Relaxed point defects in Ag2CdSnSe3S (P1)

Each is one defect in a periodic cell, named by the atoms that it adds and removes. Nearby atoms may have rearranged, and its site needn't be the most stable one. Unless it was free, the lattice is the bulk crystal's, which may come from another functional.

One interstitial Se atom (Ag12Cd6S6Se19Sn6, charge -1, atomic moments summing to 0.7 μB), loosely relaxed in r2SCAN+rVV10:
49
Lattice="2.9972 -9.2002 -5.7672 -3.0236 9.2084 -5.7941 11.8831 -0.0527 0.0284" pbc="T T T"
Se 7.359 -1.626 -10.179
Se 10.426 1.56 -10.133
Se 1.532 -1.611 -9.97
Se 4.573 1.487 -10.016
Cd 8.85 -0.038 -8.743
Ag 11.671 -3.185 -8.562
Ag 5.934 -3.12 -8.488
Cd 3.124 -0.079 -8.477
Ag 5.627 3.231 -8.429
Ag -0.373 3.186 -8.35
S 10.506 -1.363 -7.361
Se 1.509 -4.642 -7.277
Se 7.291 1.508 -7.311
Se 1.465 1.602 -7.207
S -1.53 4.991 -7.16
S 4.649 -1.466 -7.075
S 4.422 4.815 -7.052
Se 7.487 -4.446 -6.864
Ag 3.559 -3.447 -6.076
Ag 9.027 3.097 -6.14
Sn 0.008 0.006 -5.872
Ag 3.478 -9.006 -5.755
Ag 9.436 -2.968 -5.833
Sn 0.032 6.212 -5.757
Sn 5.977 6.154 -5.754
Sn 11.945 -6.125 -5.715
Sn 6.041 -0.016 -5.697
Ag 3.219 3.004 -5.741
Sn 5.316 -6.942 -5.177
Se 1.465 -1.844 -4.932
Se 10.11 1.271 -4.597
Se 7.422 4.502 -4.484
Se 7.583 -1.567 -4.383
Se 1.439 4.613 -4.384
Se 10.448 -4.736 -4.188
Se 4.59 1.39 -4.173
Se 4.461 -4.736 -4.055
Ag 2.824 -0.441 -3.271
Cd -0.289 2.943 -3.186
Cd 11.928 -2.897 -2.94
Cd 6.019 -3.007 -2.85
Cd 5.869 3.307 -2.693
Ag 8.766 -0.011 -2.636
S 1.069 1.032 -2.213
Se 2.743 2.851 -1.816
Se 4.407 -1.43 -1.45
S 7.537 1.771 -1.433
Se 10.483 -1.452 -1.275
Ag 6.147 0.152 -0.168

One interstitial Ag atom (Ag13Cd6S6Se18Sn6, charge +1), relaxed in r2SCAN+rVV10:
49
Lattice="2.9972 -9.2002 -5.7672 -3.0236 9.2084 -5.7941 11.8831 -0.0527 0.0284" pbc="T T T"
Ag 10.843 -1.172 -10.301
Se 4.486 1.432 -10.346
Se 10.429 1.526 -10.195
Se 1.597 -1.846 -9.864
Se 7.398 -1.817 -9.945
Cd 2.947 0.139 -8.664
Cd 8.697 0.151 -8.679
Ag 5.471 -3.115 -8.45
Ag 5.407 3.023 -8.532
Ag 11.238 -3.236 -8.393
Ag -0.432 3.116 -8.384
Se 7.365 -4.499 -7.174
Se 13.212 -4.542 -7.165
S 4.46 -1.288 -7.168
S 10.371 -1.263 -7.217
Se 1.365 1.609 -7.175
S 4.268 4.738 -7.187
Se 7.247 1.655 -7.137
S -1.57 4.853 -7.102
Ag 3.368 -3.188 -5.976
Ag 9.364 -3.176 -5.946
Ag 3.345 2.844 -5.86
Ag 9.325 2.841 -5.889
Sn 0.076 6.05 -5.769
Sn 5.812 5.98 -5.803
Sn 11.873 -6.166 -5.716
Sn 6.009 -6.099 -5.746
Sn 0.033 -0.018 -5.745
Sn 5.975 -0.043 -5.718
Se 1.548 -1.638 -4.495
Se 7.509 -1.65 -4.476
Se 7.404 4.44 -4.52
Se 1.524 4.443 -4.443
Se 4.397 -4.831 -4.229
Se 10.353 -4.827 -4.169
Se 10.324 1.178 -4.16
Se 4.423 1.237 -4.145
Cd 5.841 -3.018 -2.976
Cd -0.222 3.135 -2.961
Cd 11.844 -3.062 -2.885
Cd 5.815 3.088 -2.899
Ag 2.523 -0.045 -2.683
Ag 8.411 -0.095 -2.609
S 1.506 1.87 -1.472
Se 4.375 -1.486 -1.4
S 7.383 1.735 -1.358
Se 10.252 -1.575 -1.349
Ag 6.401 -0.215 -0.145
Ag 1.172 -0.073 -0.087

One interstitial Cd atom (Ag12Cd7S6Se18Sn6, charge +2), relaxed in r2SCAN+rVV10:
49
Lattice="2.9972 -9.2002 -5.7672 -3.0236 9.2084 -5.7941 11.8831 -0.0527 0.0284" pbc="T T T"
Se 10.481 1.438 -10.292
Se 4.443 1.455 -10.248
Se 1.364 -1.739 -9.996
Se 7.311 -1.729 -9.945
Cd 9.03 -0.102 -8.82
Cd 2.866 0.016 -8.751
Ag 5.413 3.081 -8.483
Ag 5.533 -3.033 -8.398
Ag -0.624 3.072 -8.424
Ag 11.609 -2.957 -8.166
Se 7.24 1.315 -7.38
Se 1.26 1.548 -7.258
Se 13.251 -4.625 -7.09
Se 7.264 -4.525 -7.109
S 4.258 -1.393 -7.116
S 4.326 4.803 -7.083
S 10.204 4.762 -7.09
S 10.264 -1.333 -6.989
Ag 9.051 2.826 -5.956
Ag 3.313 -3.298 -5.832
Ag 9.244 -3.289 -5.818
Sn 5.886 -0.195 -5.799
Cd 2.933 2.999 -5.797
Sn -0.131 6.115 -5.778
Sn 5.919 -6.177 -5.708
Sn 11.87 -6.216 -5.674
Ag 6.123 2.988 -5.687
Sn 5.881 6.208 -5.705
Sn 11.836 -0.054 -5.639
Se 1.514 -1.612 -4.478
Se 7.404 -1.686 -4.433
Se 1.354 4.584 -4.34
Se 7.486 4.74 -4.319
Se 4.423 1.343 -4.234
Se 10.247 1.298 -4.194
Se 4.365 -4.927 -4.118
Se 10.362 -4.889 -4.112
Cd 5.763 -3.069 -2.934
Cd 11.791 -3.044 -2.895
Cd -0.198 3.03 -2.845
Ag 2.51 -0.089 -2.651
Ag 8.392 -0.031 -2.711
Cd 5.878 3.196 -2.748
Se 4.336 -1.511 -1.365
Se 10.227 -1.48 -1.439
S 1.469 1.739 -1.418
S 7.365 1.717 -1.351
Ag 0.349 -0.15 -0.228
Ag 6.238 -0.11 -0.099

One interstitial Sn atom (Ag12Cd6S6Se18Sn7, charge +4), relaxed in r2SCAN+rVV10:
49
Lattice="2.9972 -9.2002 -5.7672 -3.0236 9.2084 -5.7941 11.8831 -0.0527 0.0284" pbc="T T T"
Se 7.274 -1.677 -10.156
Se 10.467 1.44 -10.193
Se 4.635 1.484 -10.206
Se 1.483 -1.67 -9.955
Ag 11.403 -3.117 -8.815
Cd 8.724 0.048 -8.805
Cd 3.136 -0.012 -8.721
Ag 5.781 -2.974 -8.411
Ag -0.404 3.018 -8.376
Ag 5.513 3.073 -8.311
Cd 3.148 -5.432 -7.966
S 10.106 -1.619 -7.32
Se 7.365 -4.59 -7.173
Se 1.26 1.307 -7.219
S -1.569 4.776 -7.153
S 4.351 4.963 -7.237
S 4.465 -1.393 -7.07
Se 7.366 1.58 -7.147
Se 12.981 -4.332 -7.007
Ag 3.309 -3.248 -5.856
Sn 11.63 -0.489 -5.913
Ag 9.426 2.723 -5.9
Sn 6.093 -0.134 -5.771
Sn -0.146 6.164 -5.817
Sn 5.929 6.208 -5.828
Ag 9.196 -3.347 -5.747
Ag 4.192 3.116 -5.738
Sn 6.098 -6.16 -5.633
Sn 11.902 -6.195 -5.62
Sn 1.588 1.944 -4.66
Se 7.415 4.441 -4.722
Se 1.505 -1.674 -4.509
Se 7.559 -1.641 -4.38
Se 1.505 4.625 -4.371
Se 4.427 -4.897 -4.18
Se 10.777 1.301 -4.216
Se 10.347 -4.906 -4.07
Se 4.599 1.263 -4.127
Cd 5.739 -2.954 -2.991
Cd 11.79 -3.106 -2.851
Ag 2.461 0.029 -2.85
Ag 8.689 0.059 -2.795
Cd 6.055 3.222 -2.846
Se 4.209 -1.397 -1.474
Se 10.392 -1.422 -1.412
S 7.548 1.737 -1.435
S 1.526 1.805 -1.35
Ag 6.203 -0.035 -0.321
Ag 0.36 -0.043 -0.115

One interstitial Sn atom (Ag12Cd6S6Se18Sn7, charge +2), loosely relaxed in r2SCAN+rVV10:
49
Lattice="2.9972 -9.2002 -5.7672 -3.0236 9.2084 -5.7941 11.8831 -0.0527 0.0284" pbc="T T T"
Se 4.548 1.547 -10.224
Se 10.571 1.476 -10.196
Se 7.479 -1.669 -10.079
Se 1.387 -1.646 -9.937
Cd 2.963 0.083 -8.734
Cd 8.866 0.138 -8.726
Ag 5.666 -3.034 -8.608
Ag 11.427 -3.173 -8.46
Ag -0.407 3.23 -8.479
Ag 5.437 3.148 -8.369
Se 7.408 -4.515 -7.209
S 4.572 -1.284 -7.199
S 10.373 -1.312 -7.239
Se 1.429 1.664 -7.189
Se 7.327 1.654 -7.223
S -1.574 4.939 -7.214
Se 13.289 -4.512 -7.114
S 4.436 5.02 -7.139
Ag 9.513 -3.308 -6.017
Ag 3.472 -3.169 -6.005
Ag 9.326 2.932 -6.009
Sn 6.264 -0.157 -5.814
Sn 11.852 -0.047 -5.807
Sn -0.156 6.329 -5.834
Sn 6.133 6.321 -5.842
Sn 6.039 -6.104 -5.736
Sn 12.026 -6.161 -5.643
Ag 3.145 1.301 -5.421
Sn 3.73 4.015 -4.839
Se 1.581 -1.573 -4.637
Se 7.506 4.544 -4.613
Se 7.701 -1.817 -4.537
Se 1.166 4.649 -4.394
Se 10.324 1.286 -4.264
Se 10.405 -4.881 -4.155
Se 4.486 -4.77 -4.219
Se 5.033 0.904 -3.83
Cd 11.864 -3.014 -3.039
Cd 5.864 -2.892 -2.995
Ag 8.471 -0.083 -2.771
Ag 2.464 -0.036 -2.782
Cd -0.236 3.01 -2.777
Cd 6.153 3.202 -2.794
Se 10.475 -1.34 -1.526
S 1.586 1.822 -1.46
Se 4.355 -1.392 -1.427
S 7.595 1.718 -1.344
Ag 0.472 0.004 -0.162
Ag 6.276 -0.021 -0.148

One interstitial Sn atom (Ag12Cd6S6Se18Sn7, charge +3, atomic moments summing to 0.7 μB), relaxed in r2SCAN+rVV10:
49
Lattice="2.9972 -9.2002 -5.7672 -3.0236 9.2084 -5.7941 11.8831 -0.0527 0.0284" pbc="T T T"
Se 4.606 1.472 -10.213
Se 10.48 1.473 -10.205
Se 7.317 -1.687 -10.125
Se 1.465 -1.645 -9.92
Ag 11.355 -3.076 -8.784
Cd 8.759 0.072 -8.814
Cd 3.128 -0.002 -8.673
Ag 5.755 -2.973 -8.421
Ag -0.452 3.098 -8.385
Ag 5.506 3.057 -8.338
Cd 3.117 -5.479 -8.088
S 10.082 -1.584 -7.275
Se 1.211 1.321 -7.279
Se 7.342 -4.617 -7.193
S 4.35 4.917 -7.184
Se 12.993 -4.356 -7.053
Se 7.363 1.564 -7.147
S 10.283 4.785 -7.112
S 4.474 -1.399 -7.045
Ag 3.294 -3.279 -5.874
Sn 11.623 -0.43 -5.896
Ag 9.417 2.762 -5.912
Ag 9.191 -3.387 -5.772
Sn 6.149 -0.183 -5.756
Sn -0.16 6.218 -5.8
Sn 5.94 6.202 -5.824
Sn 11.903 -6.201 -5.658
Ag 4.328 3.035 -5.705
Sn 6.063 -6.169 -5.64
Sn 1.682 1.982 -4.707
Se 7.418 4.447 -4.697
Se 1.491 -1.651 -4.534
Se 1.473 4.699 -4.423
Se 7.594 -1.696 -4.347
Se 4.431 -4.878 -4.166
Se 10.762 1.346 -4.22
Se 10.359 -4.927 -4.082
Se 4.67 1.161 -4.096
Cd 11.787 -3.088 -2.896
Cd 5.759 -2.971 -2.942
Cd 6.033 3.191 -2.862
Ag 2.425 0.008 -2.801
Ag 8.713 0.085 -2.817
Se 4.229 -1.396 -1.459
Se 10.385 -1.433 -1.422
S 7.526 1.722 -1.437
S 1.49 1.812 -1.337
Ag 6.232 -0.056 -0.273
Ag 0.352 -0.054 -0.105

One interstitial Sn atom (Ag12Cd6S6Se18Sn7, charge +1, atomic moments summing to 0.6 μB), loosely relaxed in r2SCAN+rVV10:
49
Lattice="2.9972 -9.2002 -5.7672 -3.0236 9.2084 -5.7941 11.8831 -0.0527 0.0284" pbc="T T T"
Se 4.559 1.526 -10.203
Se 10.573 1.497 -10.184
Se 7.45 -1.628 -10.083
Se 1.361 -1.602 -9.928
Cd 2.96 0.08 -8.715
Cd 8.857 0.142 -8.738
Ag 5.657 -3.042 -8.613
Ag 11.437 -3.176 -8.481
Ag -0.399 3.241 -8.455
Ag 5.442 3.141 -8.361
S 10.355 -1.325 -7.258
Se 7.394 -4.541 -7.212
S 4.571 -1.29 -7.188
Se 1.418 1.639 -7.184
Se 7.336 1.653 -7.212
S -1.583 4.954 -7.199
S 4.441 5.034 -7.186
Se 13.305 -4.516 -7.136
Ag 9.495 -3.325 -6.051
Ag 3.457 -3.161 -5.998
Ag 9.375 2.908 -6.012
Sn 6.247 -0.147 -5.799
Sn 11.84 -0.054 -5.824
Sn -0.144 6.349 -5.807
Sn 6.093 6.271 -5.797
Sn 12.035 -6.151 -5.653
Sn 6.044 -6.11 -5.709
Ag 3.162 1.368 -5.393
Sn 3.787 4.012 -4.846
Se 7.705 -1.817 -4.553
Se 1.552 -1.589 -4.633
Se 7.569 4.52 -4.632
Se 1.192 4.629 -4.43
Se 10.402 -4.873 -4.173
Se 4.468 -4.757 -4.215
Se 10.326 1.265 -4.244
Se 5.053 0.871 -3.791
Cd 11.843 -3.014 -3.014
Cd 5.86 -2.877 -3.008
Ag 8.469 -0.108 -2.756
Ag 2.443 -0.04 -2.793
Cd -0.194 3.017 -2.807
Cd 6.155 3.211 -2.827
Se 4.359 -1.364 -1.451
Se 10.446 -1.371 -1.477
S 1.588 1.816 -1.451
S 7.605 1.736 -1.363
Ag 0.452 0.017 -0.17
Ag 6.264 0.005 -0.169

S in place of one Ag atom (Ag11Cd6S7Se18Sn6, charge +3), loosely relaxed in r2SCAN+rVV10:
48
Lattice="2.9972 -9.2002 -5.7672 -3.0236 9.2084 -5.7941 11.8831 -0.0527 0.0284" pbc="T T T"
Se 4.592 1.372 -10.265
Se 1.401 -1.564 -10.154
Se 10.417 1.447 -10.22
Se 7.401 -1.796 -9.999
Cd 8.864 -0.048 -8.664
Cd 2.895 0.059 -8.708
Ag 11.631 -3.145 -8.594
Ag 5.549 -3.036 -8.452
Ag 5.689 2.947 -8.507
Ag -0.496 3.028 -8.39
Se 13.332 -4.605 -7.172
S 10.506 -1.414 -7.233
Se 1.383 1.606 -7.194
S 4.546 4.682 -7.162
S -1.564 4.826 -7.157
Se 7.362 -4.405 -7.09
S 4.367 -1.344 -7.11
Se 7.305 1.475 -7.087
Ag 3.358 -3.282 -5.877
Ag 9.285 2.855 -5.897
Ag 3.124 3.111 -5.914
Ag 9.325 -3.056 -5.836
Sn 0.063 -0.062 -5.785
Sn -0.054 6.194 -5.816
Sn 11.92 -6.161 -5.709
Sn 5.902 -0.137 -5.699
Sn 5.99 6.083 -5.742
Sn 6.218 -6.102 -5.616
Se 1.647 -1.641 -4.519
Se 7.483 4.427 -4.488
Se 7.442 -1.648 -4.375
Se 1.43 4.623 -4.434
Se 4.426 -5.004 -4.22
Se 10.385 -4.79 -4.208
Se 10.296 1.099 -4.225
Se 4.308 1.539 -4.186
Cd -0.343 3.147 -3.213
Cd 5.952 -3.277 -2.919
Cd 11.878 -3.032 -2.92
S 2.721 0.547 -2.694
Cd 5.94 3.262 -2.747
Ag 8.443 -0.118 -2.546
S 1.625 1.873 -1.605
Se 4.5 -1.593 -1.49
Se 10.348 -1.507 -1.405
S 7.429 1.754 -1.368
Ag 0.31 0.15 -0.258
Ag 6.358 -0.221 -0.224

S in place of one Ag atom (Ag11Cd6S7Se18Sn6, charge +1), loosely relaxed in r2SCAN+rVV10:
48
Lattice="2.9972 -9.2002 -5.7672 -3.0236 9.2084 -5.7941 11.8831 -0.0527 0.0284" pbc="T T T"
Se 10.375 1.472 -10.5
Se 4.465 1.429 -10.345
Se 1.416 -1.991 -10.078
Se 7.395 -1.697 -9.952
Cd 8.87 0.204 -8.785
Ag -0.436 2.997 -8.74
Cd 2.973 0.182 -8.617
Ag 5.453 2.997 -8.526
Ag 5.575 -3.077 -8.439
Ag 11.229 -3.144 -8.314
Se 7.429 -4.491 -7.172
Se 13.243 -4.452 -7.163
S 4.481 -1.292 -7.166
S 10.368 -1.178 -7.184
Se 7.318 1.64 -7.202
Se 1.338 1.654 -7.234
S -1.45 4.688 -7.247
S 4.464 4.846 -7.19
Ag 3.336 2.953 -5.974
Ag 3.374 -3.157 -5.914
Ag 9.333 -3.063 -5.931
Ag 9.273 2.88 -5.875
Sn 0.125 5.969 -5.91
Sn 6 -6.079 -5.774
S -2.577 8.435 -5.836
Sn 11.845 -6.062 -5.738
Sn 6.015 0.012 -5.738
Sn 0.029 0.05 -5.738
Sn 5.88 6.027 -5.612
Se 1.605 -1.514 -4.49
Se 1.585 4.503 -4.456
Se 7.573 -1.531 -4.392
Se 7.462 4.454 -4.428
Se 10.307 -4.751 -4.178
Se 4.512 -4.748 -4.188
Se 4.39 1.288 -4.245
Se 10.41 1.316 -4.126
Cd 12.033 -3.163 -3.003
Cd 5.934 -2.946 -2.911
Cd 5.803 3.049 -2.919
Cd -0.081 3.204 -2.852
Ag 2.49 0.096 -2.644
Ag 8.666 -0.032 -2.527
Se 4.342 -1.439 -1.429
S 7.413 1.773 -1.405
Se 10.529 -1.66 -1.277
S 1.454 1.87 -1.343
Ag 6.375 -0.15 -0.21

S in place of one Ag atom (Ag11Cd6S7Se18Sn6, charge +2, atomic moments summing to 0.7 μB), loosely relaxed in r2SCAN+rVV10:
48
Lattice="2.9972 -9.2002 -5.7672 -3.0236 9.2084 -5.7941 11.8831 -0.0527 0.0284" pbc="T T T"
Se 4.575 1.354 -10.293
Se 1.422 -1.579 -10.155
Se 10.406 1.438 -10.231
Se 7.409 -1.805 -9.991
Cd 8.854 -0.04 -8.652
Cd 2.892 0.066 -8.71
Ag 11.628 -3.132 -8.597
Ag 5.667 2.932 -8.527
Ag 5.541 -3.03 -8.44
Ag -0.51 3.02 -8.394
Se 13.33 -4.604 -7.174
S 10.504 -1.401 -7.231
Se 1.378 1.597 -7.193
S 4.567 4.694 -7.179
Se 7.361 -4.418 -7.097
S 4.364 -1.329 -7.11
Se 7.303 1.481 -7.079
S -1.567 4.824 -7.149
Ag 3.382 -3.283 -5.885
Ag 9.31 2.841 -5.888
Ag 3.124 3.134 -5.94
Ag 9.335 -3.065 -5.847
Sn 0.088 -0.079 -5.78
Sn -0.034 6.178 -5.823
Sn 11.921 -6.159 -5.718
Sn 5.905 -0.128 -5.694
Sn 6 6.079 -5.74
Sn 6.2 -6.098 -5.613
Se 1.651 -1.663 -4.509
Se 7.485 4.424 -4.485
Se 7.438 -1.661 -4.393
Se 1.43 4.613 -4.426
Se 4.425 -4.988 -4.204
Se 10.392 -4.802 -4.202
Se 10.322 1.079 -4.213
Se 4.32 1.546 -4.211
Cd -0.355 3.149 -3.209
Cd 5.956 -3.267 -2.898
Cd 11.874 -3.034 -2.912
Cd 5.931 3.24 -2.759
S 2.707 0.619 -2.656
Ag 8.428 -0.118 -2.565
S 1.595 1.94 -1.572
Se 4.487 -1.601 -1.505
Se 10.344 -1.502 -1.402
S 7.418 1.744 -1.357
Ag 0.325 0.15 -0.256
Ag 6.359 -0.24 -0.226

S in place of one Cd atom (Ag12Cd5S7Se18Sn6, charge +2), relaxed in r2SCAN+rVV10:
48
Lattice="2.9972 -9.2002 -5.7672 -3.0236 9.2084 -5.7941 11.8831 -0.0527 0.0284" pbc="T T T"
Se 10.464 1.425 -10.273
Se 4.538 1.494 -10.212
Se 7.357 -1.721 -10.019
Se 1.443 -1.601 -10.025
Cd 8.881 -0.022 -8.689
Ag 11.5 -3.049 -8.614
Cd 2.96 0.108 -8.637
Ag -0.384 3.057 -8.529
Ag 5.68 -3.066 -8.444
Ag 5.564 3.109 -8.436
Se 1.505 -4.336 -7.275
Se 7.359 -4.61 -7.195
S 10.438 -1.388 -7.16
S 4.524 -1.299 -7.174
Se 1.368 1.619 -7.163
Se 7.371 1.576 -7.24
S -1.488 4.82 -7.213
S 4.342 4.741 -7.079
Ag 9.213 -3.191 -5.957
Ag 9.248 2.947 -5.933
Sn 5.982 -6.233 -5.768
Sn 11.95 -6.224 -5.751
Ag 3.349 -3.017 -5.847
Sn 6.035 0.004 -5.754
Ag 3.202 2.948 -5.807
Sn -0.104 6.197 -5.789
Sn -0.002 0.009 -5.739
Sn 5.893 6.065 -5.717
Se 1.495 -1.622 -4.461
Se 7.524 -1.648 -4.483
Se 7.458 4.473 -4.488
Se 4.406 -4.831 -4.307
Se 10.403 -4.84 -4.289
Se 4.465 1.289 -4.218
Se 10.305 1.329 -4.243
Se 1.225 4.514 -4.128
Cd 5.94 -3.145 -2.981
Cd 11.799 -3.1 -2.879
Cd 5.898 3.065 -2.914
Ag 8.649 -0.105 -2.761
S -0.239 3.46 -2.799
Ag 2.79 -0.158 -2.715
S 1.633 1.617 -1.485
S 7.535 1.707 -1.47
Se 4.518 -1.589 -1.355
Se 10.315 -1.572 -1.348
Ag 0.361 -0.036 -0.238
Ag 6.308 0.009 -0.117

S in place of one Cd atom (Ag12Cd5S7Se18Sn6, charge +1, atomic moments summing to 0.7 μB), loosely relaxed in r2SCAN+rVV10:
48
Lattice="2.9972 -9.2002 -5.7672 -3.0236 9.2084 -5.7941 11.8831 -0.0527 0.0284" pbc="T T T"
Se 10.446 1.419 -10.276
Se 4.583 1.466 -10.21
Se 7.349 -1.758 -10.009
Se 1.452 -1.663 -10.001
Cd 8.835 0.009 -8.705
Cd 2.964 0.079 -8.68
Ag 11.468 -3.115 -8.561
Ag -0.421 3.029 -8.502
Ag 5.661 -3.141 -8.408
Ag 5.541 3.117 -8.422
Se 7.388 -4.625 -7.154
S 10.422 -1.369 -7.2
S 4.532 -1.306 -7.18
Se 1.4 1.601 -7.191
Se 7.356 1.593 -7.204
S -1.472 4.845 -7.211
Se 1.46 -4.26 -7.145
S 4.334 4.773 -7.075
Ag 9.32 2.918 -5.961
Ag 9.257 -3.17 -5.928
Ag 3.294 2.885 -5.862
Sn 5.997 -6.282 -5.768
Ag 3.496 -3.098 -5.831
Sn 0.055 -0.047 -5.783
Sn -0.053 6.199 -5.785
Sn 11.986 -6.164 -5.748
Sn 6.018 -0.004 -5.738
Sn 5.918 6.078 -5.727
Se 1.576 -1.637 -4.479
Se 7.519 -1.637 -4.469
Se 7.471 4.459 -4.516
Se 10.381 1.248 -4.284
Se 4.472 -4.887 -4.235
Se 10.407 -4.834 -4.246
Se 4.446 1.26 -4.178
Se 1.183 4.475 -4.167
S -0.55 3.571 -3.087
Cd 5.92 -3.102 -2.967
Cd 11.838 -3.07 -2.896
Cd 5.896 3.073 -2.93
Ag 8.627 -0.071 -2.731
Ag 2.604 -0.045 -2.637
S 7.547 1.752 -1.455
Se 4.461 -1.516 -1.407
Se 10.337 -1.548 -1.356
S 1.491 1.761 -1.449
Ag 0.413 -0.059 -0.212
Ag 6.348 -0.024 -0.155

S in place of one Sn atom (Ag12Cd6S7Se18Sn5, charge +2), loosely relaxed in r2SCAN+rVV10:
48
Lattice="2.9972 -9.2002 -5.7672 -3.0236 9.2084 -5.7941 11.8831 -0.0527 0.0284" pbc="T T T"
Se 4.371 1.694 -10.44
Se 10.454 1.425 -10.267
Se 1.41 -1.716 -10.031
Se 7.383 -1.762 -9.941
Cd 2.909 0.081 -8.791
Cd 8.851 0.067 -8.686
Ag 5.506 2.999 -8.557
Ag -0.314 3.062 -8.566
Ag 5.691 -3.172 -8.357
Ag 11.511 -3.14 -8.42
S 4.515 -1.271 -7.25
S 10.431 -1.313 -7.187
Se 1.445 1.598 -7.213
Se 7.317 1.626 -7.21
S -1.419 4.786 -7.215
S 4.464 4.771 -7.179
Se 13.319 -4.546 -7.134
Se 7.311 -4.621 -6.877
Ag 3.39 -3.103 -5.936
Ag 3.251 3.034 -5.869
Ag 9.185 3.021 -5.868
Ag 9.348 -3.08 -5.831
Sn 0.063 0.008 -5.775
Sn 5.947 0.037 -5.759
Sn 11.96 -6.176 -5.722
S 5.988 -6.044 -5.749
Sn 0.012 6.124 -5.738
Sn 5.924 6.071 -5.702
Se 1.583 -1.62 -4.462
Se 7.492 -1.575 -4.477
Se 4.58 -4.892 -4.361
Se 7.388 4.472 -4.363
Se 1.53 4.566 -4.412
Se 10.349 1.294 -4.256
Se 10.392 -4.834 -4.212
Se 4.381 1.33 -4.217
Cd 5.977 -3.06 -2.917
Cd 11.889 -3.122 -2.877
Cd -0.113 3.125 -2.93
Cd 5.816 3.017 -2.816
Ag 2.605 -0.068 -2.662
Ag 8.609 -0.053 -2.684
S 1.366 1.613 -1.57
Se 10.348 -1.566 -1.381
Se 4.416 -1.521 -1.439
S 7.455 1.698 -1.356
Ag 0.384 -0.109 -0.242
Ag 6.329 -0.164 -0.145

S in place of one Sn atom (Ag12Cd6S7Se18Sn5, charge +1, atomic moments summing to 0.7 μB), loosely relaxed in r2SCAN+rVV10:
48
Lattice="2.9972 -9.2002 -5.7672 -3.0236 9.2084 -5.7941 11.8831 -0.0527 0.0284" pbc="T T T"
Se 4.415 1.674 -10.423
Se 10.443 1.425 -10.25
Se 1.457 -1.733 -10.013
Se 7.368 -1.777 -9.943
Cd 2.932 0.101 -8.808
Cd 8.835 0.047 -8.689
Ag -0.285 3.092 -8.59
Ag 11.533 -3.145 -8.452
Ag 5.523 3.01 -8.539
Ag 5.652 -3.173 -8.342
Se 13.326 -4.581 -7.156
S 4.504 -1.257 -7.248
S 10.437 -1.325 -7.212
Se 1.44 1.596 -7.224
Se 7.323 1.612 -7.199
S -1.413 4.797 -7.217
S 4.445 4.764 -7.169
Se 7.327 -4.608 -6.896
Ag 3.382 -3.106 -5.967
Ag 3.258 3.002 -5.861
Ag 9.178 3.048 -5.886
Ag 9.358 -3.072 -5.828
Sn 0.049 0.004 -5.792
Sn 5.951 0.029 -5.752
Sn 11.962 -6.168 -5.717
S 5.997 -6.042 -5.743
Sn 0.031 6.116 -5.735
Sn 5.915 6.077 -5.718
Se 1.56 -1.619 -4.498
Se 7.48 -1.579 -4.481
Se 4.576 -4.835 -4.356
Se 1.527 4.543 -4.408
Se 7.371 4.468 -4.375
Se 10.335 1.291 -4.289
Se 10.403 -4.828 -4.204
Se 4.391 1.315 -4.2
Cd 11.892 -3.097 -2.873
Cd 5.971 -3.045 -2.901
Cd -0.103 3.068 -2.935
Cd 5.808 3.027 -2.799
Ag 2.587 -0.073 -2.684
Ag 8.595 -0.037 -2.69
S 1.374 1.613 -1.526
Se 10.328 -1.564 -1.381
Se 4.417 -1.513 -1.416
S 7.456 1.704 -1.351
Ag 0.374 -0.122 -0.196
Ag 6.314 -0.134 -0.116

Se in place of one Ag atom (Ag11Cd6S6Se19Sn6, charge +3), loosely relaxed in r2SCAN+rVV10:
48
Lattice="2.9972 -9.2002 -5.7672 -3.0236 9.2084 -5.7941 11.8831 -0.0527 0.0284" pbc="T T T"
Se 4.554 1.406 -10.278
Se 10.442 1.412 -10.234
Se 7.37 -1.772 -10.023
Se 1.365 -1.647 -10.044
Cd 8.843 -0.024 -8.677
Cd 2.897 0.061 -8.728
Ag 11.45 -3.162 -8.548
Ag 5.523 -3.028 -8.454
Ag 5.536 3.027 -8.477
Ag -0.457 3.03 -8.442
S 10.486 -1.345 -7.182
Se 1.439 1.644 -7.2
Se 7.313 1.556 -7.17
S -1.557 4.816 -7.189
S 4.433 4.782 -7.157
Se 7.335 -4.458 -7.143
Se 13.314 -4.509 -7.141
S 4.389 -1.311 -7.128
Ag 3.449 -3.26 -5.924
Ag 9.381 -3.168 -5.923
Ag 9.28 2.866 -5.886
Sn 5.989 -0.102 -5.768
Sn 0.052 0.06 -5.801
Ag 3.272 3.025 -5.844
Sn 5.964 6.097 -5.754
Sn 11.975 -6.159 -5.726
Sn 6.127 -6.108 -5.661
Sn -0.125 6.136 -5.75
Se 1.645 -1.615 -4.479
Se 7.529 -1.648 -4.464
Se 7.435 4.423 -4.509
Se 1.491 4.624 -4.498
Se 4.442 -4.913 -4.18
Se 10.392 -4.856 -4.207
Se 10.385 1.213 -4.163
Se 4.449 1.363 -4.216
Cd 5.958 -3.131 -2.992
Cd -0.184 3.215 -3.043
Cd 11.811 -3.086 -2.895
Cd 5.882 3.18 -2.8
Ag 8.481 -0.077 -2.645
Se 2.609 -0.026 -2.637
Se 4.404 -1.471 -1.427
Se 10.34 -1.494 -1.414
S 1.534 1.831 -1.44
S 7.484 1.779 -1.414
Ag 6.425 -0.097 -0.183
Ag 0.338 0.038 -0.234
